Relaxed structures from a DFT study of gaseous SiMe2(OEt); name: ethoxodimethylsilicon

They can include metastable forms and fragments. An ion may have rearranged or come apart. Learned potentials proposed many of the starting structures.

The neutral form of SiMe2(OEt) (4 C, 11 H, 1 O and 1 Si atoms, doublet), relaxed in ωB97X-D3(BJ):
17
pbc="F F F"
Si -0.234 -0.381 -1.197
C -1.994 -0.061 -1.746
H -2.344 0.902 -1.336
H -2.059 -0.016 -2.844
H -2.67 -0.852 -1.391
C 0.915 0.994 -1.767
H 0.892 1.077 -2.865
H 0.589 1.96 -1.341
H 1.958 0.817 -1.464
C 0.436 -0.627 2.738
C 0.862 -0.486 1.288
O -0.291 -0.436 0.459
H -0.195 0.224 3.038
H -0.145 -1.552 2.88
H 1.317 -0.661 3.399
H 1.459 0.435 1.154
H 1.503 -1.337 0.993

The cation of SiMe2(OEt) (4 C, 11 H, 1 O and 1 Si atoms, charge +1, singlet), relaxed in ωB97X-D3(BJ):
17
pbc="F F F"
Si -0.438 0.072 -0.942
C -2.01 -0.195 -1.813
H -2.512 0.77 -1.994
H -1.801 -0.642 -2.801
H -2.672 -0.867 -1.25
C 0.754 1.367 -1.417
H 0.77 1.483 -2.513
H 0.418 2.33 -0.991
H 1.77 1.163 -1.05
C 0.559 -0.356 2.534
C 0.944 -1.01 1.227
O -0.152 -0.887 0.269
H 0.406 0.729 2.412
H -0.359 -0.803 2.942
H 1.368 -0.504 3.265
H 1.847 -0.56 0.786
H 1.107 -2.09 1.337

The anion of SiMe2(OEt) (4 C, 11 H, 1 O and 1 Si atoms, charge -1, singlet), relaxed in ωB97X-D3(BJ):
17
pbc="F F F"
Si 0.462 -0.425 -1.018
C -1.177 0.529 -1.457
H -1.134 1.583 -1.119
H -1.331 0.523 -2.553
H -2.065 0.057 -1
C 1.68 0.851 -1.817
H 1.546 0.867 -2.915
H 1.5 1.874 -1.431
H 2.733 0.587 -1.614
C -1.021 -0.88 2.074
C 0.457 -0.768 1.696
O 0.675 0.118 0.641
H -1.433 0.116 2.307
H -1.595 -1.295 1.23
H -1.163 -1.538 2.952
H 1.032 -0.418 2.58
H 0.835 -1.783 1.445
